Relaxed crystal structures

K2Ta3Cl9 (C2/m), relaxed in r2SCAN+rVV10:
{"group": "C2/m", "cell": {"a": 10.064, "b": 16.247, "c": 9.375, "beta": 115.56}, "sites": [["K", "8j", 0.1036, 0.1607, 0.3203], ["Ta", "4i", 0.3852, 0, 0.1343], ["Ta", "8j", 0.136, 0.4116, 0.1416], ["Cl", "4g", 0, 0.2877, 0], ["Cl", "4i", 0.1714, 0, 0.6625], ["Cl", "4i", 0.2386, 0, 0.2996], ["Cl", "8j", 0.0256, 0.3935, 0.3274], ["Cl", "8j", 0.1903, 0.2014, 0.6753], ["Cl", "8j", 0.2001, 0.1069, 0.991]]}

CsTaBr2Cl4 (C2/c), relaxed in r2SCAN+rVV10:
{"group": "C2/c", "cell": {"a": 12.324, "b": 6.283, "c": 12.598, "beta": 101.39}, "sites": [["Cs", "4e", 0, 0.4106, 0.25], ["Ta", "4c", 0.25, 0.25, 0], ["Cl", "8f", 0.4134, 0.3987, 0.1033], ["Cl", "8f", 0.1485, 0.5516, 0.0337], ["Br", "8f", 0.2094, 0.0715, 0.1669]]}

InTaCl6 (C2/c), relaxed in r2SCAN+rVV10:
{"group": "C2/c", "cell": {"a": 11.681, "b": 6.127, "c": 11.737, "beta": 100.53}, "sites": [["In", "4e", 0, 0.4494, 0.25], ["Ta", "4c", 0.25, 0.25, 0], ["Cl", "8f", 0.4232, 0.3993, 0.1063], ["Cl", "8f", 0.1455, 0.566, 0.0328], ["Cl", "8f", 0.2102, 0.094, 0.1716]]}

CsTaCl6 (P4/nmm), relaxed in r2SCAN+rVV10:
{"group": "P4/nmm", "origin": 2, "cell": {"a": 7.218, "c": 9.703}, "sites": [["Cs", "2a", 0.75, 0.25, 0], ["Ta", "2c", 0.25, 0.25, 0.2718], ["Cl", "2c", 0.25, 0.25, 0.0171], ["Cl", "2c", 0.25, 0.25, 0.5059], ["Cl", "8j", 0.0192, 0.0192, 0.2585]]}
